Relaxed crystal structures

LaAlSiS5 (Fmmm), relaxed in r2SCAN+rVV10:
{"group": "Fmmm", "cell": {"a": 9.711, "b": 10.73, "c": 17.383}, "sites": [["La", "8f", 0.25, 0.25, 0.25], ["Al", "8i", 0, 0, 0.0775], ["Si", "8i", 0, 0, 0.2595], ["S", "8h", 0, 0.1621, 0], ["S", "16m", 0, 0.1575, 0.3306], ["S", "16n", 0.1653, 0, 0.174]]}

LaAlSiS5 (P31), relaxed in r2SCAN+rVV10:
{"group": "P3_1", "cell": {"a": 8.688, "c": 8.35}, "sites": [["La", "3a", 0.5713, -0.0136, 0], ["Si", "3a", 0.5599, -0.0009, 0.5269], ["Al", "3a", 0.1138, 0.0199, 1.0007], ["S", "3a", 0.8129, 0.1997, 0.4396], ["S", "3a", 0.6206, 0.8341, 0.6806], ["S", "3a", 0.4764, 0.116, 0.7017], ["S", "3a", 0.4123, 0.8475, 0.3319], ["S", "3a", 0.0716, 0.1467, 0.7903]]}

LaAlSiS5 (P21/c), relaxed in r2SCAN+rVV10:
{"group": "P2_1/c", "cell": {"a": 6.066, "b": 9.785, "c": 12.649, "beta": 92.55}, "sites": [["La", "4e", 0.9847, 0.1037, 0.3338], ["Al", "4e", 0.4822, 0.2745, 0.0773], ["Si", "4e", 0.5698, 0.4127, 0.3367], ["S", "4e", 0.2396, 0.4272, 0.025], ["S", "4e", 0.7288, 0.3009, 0.4632], ["S", "4e", 0.7466, 0.3347, 0.2031], ["S", "4e", 0.2841, 0.1105, 0.1551], ["S", "4e", 0.2304, 0.4043, 0.3282]]}

LaAlGeS5 (P21/c), relaxed in r2SCAN+rVV10:
{"group": "P2_1/c", "cell": {"a": 6.064, "b": 9.792, "c": 12.832, "beta": 91.65}, "sites": [["La", "4e", 0.9925, 0.116, 0.3261], ["Ge", "4e", 0.4758, 0.285, 0.0778], ["Al", "4e", 0.5375, 0.4187, 0.34], ["S", "4e", 0.2348, 0.4353, 0.0233], ["S", "4e", 0.7124, 0.2938, 0.4642], ["S", "4e", 0.7312, 0.3463, 0.1987], ["S", "4e", 0.277, 0.1175, 0.1413], ["S", "4e", 0.1821, 0.4076, 0.3229]]}

LaAlSiS5 (P212121), relaxed in r2SCAN+rVV10:
{"group": "P2_12_12_1", "cell": {"a": 9.113, "b": 6.995, "c": 10.697}, "sites": [["La", "4a", 0.0973, 0.2928, 0.4147], ["Al", "4a", 0.0114, -0.0152, 0.7399], ["Si", "4a", 0.867, 0.7318, 0.4329], ["S", "4a", 0.8477, 0.4906, 0.5508], ["S", "4a", 0.889, 0.9958, 0.5312], ["S", "4a", 0.1362, 0.2515, 0.6803], ["S", "4a", 0.6815, 0.7653, 0.3095], ["S", "4a", 0.0506, 0.6828, 0.3192]]}

LaAlSiS5 (P21/c), relaxed in r2SCAN+rVV10:
{"group": "P2_1/a", "cell": {"a": 8.002, "b": 10.647, "c": 8.589, "beta": 110.04}, "sites": [["La", "4e", 0.2321, 0.4092, 0.2663], ["Al", "4e", 0.5224, 0.2692, 0.8022], ["Si", "4e", 0.7482, 0.4331, 0.2352], ["S", "4e", 0.7507, 0.3219, 0.721], ["S", "4e", 0.9457, 0.3232, 0.4039], ["S", "4e", 0.0437, 0.1847, 0.0713], ["S", "4e", 0.4018, 0.4631, 0.6461], ["S", "4e", 0.624, 0.0457, 0.892]]}

LaAlSiS5 (C2/c), relaxed in r2SCAN+rVV10:
{"group": "C2/c", "cell": {"a": 8.235, "b": 10.698, "c": 8.215, "beta": 111.43}, "sites": [["La", "4e", 0, 0.1546, 0.25], ["Al", "4b", 0.5, 0, 0.5], ["Si", "4e", 0, 0.1804, 0.75], ["S", "4e", 0.5, 0.0813, 0.75], ["S", "8f", 0.1794, 0.068, 0.951], ["S", "8f", 0.3822, 0.2094, 0.3916]]}

LaAlSiS5 (Cc), relaxed in r2SCAN+rVV10:
{"group": "Cc", "cell": {"a": 8.46, "b": 10.646, "c": 8.066, "beta": 110.14}, "sites": [["La", "4a", 0.016, 0.1555, 0.232], ["Al", "4a", 0.5605, 0.009, 0.5063], ["Si", "4a", 1.0102, 0.1842, 0.7444], ["S", "4a", 0.4993, 0.077, 0.7378], ["S", "4a", 0.1734, 0.0693, 0.9397], ["S", "4a", 0.8358, 0.0729, 0.5342], ["S", "4a", 0.1348, 0.2885, 0.5996], ["S", "4a", 0.8904, 0.298, 0.8792]]}

LaAlSiS5 (Pna21), relaxed in r2SCAN+rVV10:
{"group": "Pna2_1", "cell": {"a": 9.192, "b": 10.803, "c": 6.893}, "sites": [["La", "4a", 0.0952, 0.1613, 0.2928], ["Al", "4a", -0.0079, 0.4811, 1.0062], ["Si", "4a", 0.8662, 0.1806, 0.7506], ["S", "4a", 0.8661, 0.2961, 0.5059], ["S", "4a", 0.8687, 0.2811, 1.0172], ["S", "4a", 0.1353, 0.4295, 0.262], ["S", "4a", 0.6817, 0.0563, 0.7611], ["S", "4a", 0.0542, 0.0728, 0.7176]]}

LaAlSiS5 (P21/c), relaxed in r2SCAN+rVV10:
{"group": "P2_1/n", "cell": {"a": 10.755, "b": 9.135, "c": 6.912, "beta": 88.81}, "sites": [["La", "4e", 0.1601, 0.0968, 0.2946], ["Al", "2b", 0.5, 0, 0], ["Al", "2c", 0.5, 0, 0.5], ["Si", "4e", 0.1848, 0.8666, 0.7439], ["S", "4e", 0.2988, 0.855, 0.4924], ["S", "4e", 0.2837, 0.8794, 1.0063], ["S", "4e", 0.4285, 0.1373, 0.2517], ["S", "4e", 0.0585, 0.6821, 0.7482], ["S", "4e", 0.0783, 0.0577, 0.7234]]}

LaAlSiS5 (Pbca), relaxed in r2SCAN+rVV10:
{"group": "Pbca", "cell": {"a": 5.993, "b": 11.203, "c": 21.272}, "sites": [["La", "8c", 0.2056, 0.0756, 0.0705], ["Al", "8c", 0.1908, 0.6156, 0.2934], ["Si", "8c", 0.1918, 0.1353, 0.8924], ["S", "8c", 0.0039, 0.0561, 0.8184], ["S", "8c", 0.0382, 0.7375, 0.8558], ["S", "8c", 0.0407, 0.6994, 0.5408], ["S", "8c", 0.058, 0.6343, 0.1949], ["S", "8c", 0.1847, 0.0127, 0.4432]]}
